Relaxed structures from a DFT study of gaseous SnH3(OSiMe3); name: trihydrido(trimethylsiloxo)tin

They can include metastable forms and fragments. An ion may have rearranged or come apart. Learned potentials proposed many of the starting structures.

The neutral form of SnH3(OSiMe3) (3 C, 12 H, 1 O, 1 Si and 1 Sn atoms, singlet), relaxed in ωB97X-D3(BJ):
18
pbc="F F F"
Sn -1.611 -2.096 0.838
H -1.376 -2.734 -0.726
H -3.238 -2.152 1.323
H -0.567 -2.819 1.973
C 1.598 -0.626 0.121
Si 0.101 0.497 -0.009
C -0.321 0.737 -1.816
C 0.46 2.142 0.793
O -1.171 -0.193 0.773
H 2.474 -0.169 -0.367
H 1.423 -1.598 -0.37
H 1.863 -0.82 1.174
H -0.547 -0.226 -2.302
H -1.203 1.387 -1.929
H 0.516 1.201 -2.363
H 0.726 2.014 1.854
H -0.423 2.8 0.744
H 1.295 2.655 0.29

The cation of SnH3(OSiMe3) (3 C, 12 H, 1 O, 1 Si and 1 Sn atoms, charge +1, doublet), relaxed in ωB97X-D3(BJ):
18
pbc="F F F"
Sn -1.917 -2.21 0.893
H -2.711 -2.491 -0.571
H -2.888 -1.888 2.231
H -0.563 -3.188 1.172
C 1.838 -0.511 0.181
Si 0.239 0.402 0.207
C -0.103 0.632 -1.968
C 0.251 2.178 0.685
O -1.072 -0.401 0.551
H 2.63 0.074 -0.309
H 1.752 -1.491 -0.31
H 2.146 -0.682 1.228
H -0.1 -0.418 -2.282
H -1.069 1.148 -1.952
H 0.79 1.229 -2.193
H 0.424 2.225 1.775
H -0.712 2.665 0.474
H 1.063 2.728 0.187

The anion of SnH3(OSiMe3) (3 C, 12 H, 1 O, 1 Si and 1 Sn atoms, charge -1, doublet), relaxed in ωB97X-D3(BJ):
18
pbc="F F F"
Sn 1.6 2.446 -0.353
H 1.246 1.705 -1.899
H 0.605 3.875 -0.333
H 3.184 3.26 -0.854
C -1.243 -1.041 1.802
Si -0.315 -0.243 0.358
C 1.174 -1.354 0.004
C -1.447 -0.382 -1.149
O 0.079 1.271 0.702
H -2.155 -0.467 2.037
H -1.538 -2.081 1.574
H -0.612 -1.052 2.706
H 1.871 -1.353 0.86
H 0.864 -2.396 -0.19
H 1.727 -0.989 -0.877
H -2.381 0.182 -0.983
H -1.711 -1.431 -1.373
H -0.948 0.049 -2.033

The neutral form of SnH2(OSiMe3) (3 C, 11 H, 1 O, 1 Si and 1 Sn atoms, doublet), relaxed in ωB97X-D3(BJ):
17
pbc="F F F"
Sn 0.524 -0.067 -2.942
H -0.541 0.425 -4.202
H 1.688 1.157 -2.576
C -0.086 1.659 0.753
Si -0.241 -0.127 0.222
C 1.401 -0.992 0.487
C -1.584 -0.979 1.196
O -0.645 -0.189 -1.375
H 0.695 2.177 0.174
H 0.178 1.736 1.82
H -1.035 2.199 0.599
H 2.213 -0.496 -0.07
H 1.355 -2.044 0.16
H 1.683 -0.984 1.553
H -2.557 -0.491 1.028
H -1.679 -2.035 0.897
H -1.37 -0.949 2.277

The cation of SnH2(OSiMe3) (3 C, 11 H, 1 O, 1 Si and 1 Sn atoms, charge +1, singlet), relaxed in ωB97X-D3(BJ):
17
pbc="F F F"
Sn 0.434 1.904 -1.141
H 1.058 2.612 0.27
H -1.037 2.56 -1.656
C 1.807 1.271 -2.596
Si -0.643 -0.775 0.827
C -0.501 -0.156 2.541
C -1.291 -2.454 0.526
O -0.227 0.106 -0.381
H 2.22 2.145 -3.12
H 2.63 0.719 -2.123
H 1.3 0.626 -3.325
H -1.47 -0.263 3.058
H 0.224 -0.778 3.095
H -0.178 0.894 2.582
H -2.37 -2.47 0.763
H -0.803 -3.178 1.2
H -1.153 -2.763 -0.52

The anion of SnH2(OSiMe3) (3 C, 11 H, 1 O, 1 Si and 1 Sn atoms, charge -1, singlet), relaxed in ωB97X-D3(BJ):
17
pbc="F F F"
Sn -0.843 -0.094 -3.1
H -2.198 0.484 -2.056
H -0.119 1.555 -3.144
C 0.24 1.589 0.255
Si 0.236 -0.282 0.035
C 1.724 -0.956 0.99
C -1.307 -0.942 0.899
O 0.328 -0.747 -1.498
H 1.145 2.029 -0.196
H 0.207 1.87 1.322
H -0.631 2.03 -0.257
H 2.663 -0.567 0.562
H 1.755 -2.057 0.925
H 1.687 -0.673 2.056
H -2.208 -0.576 0.38
H -1.324 -2.045 0.873
H -1.355 -0.619 1.954
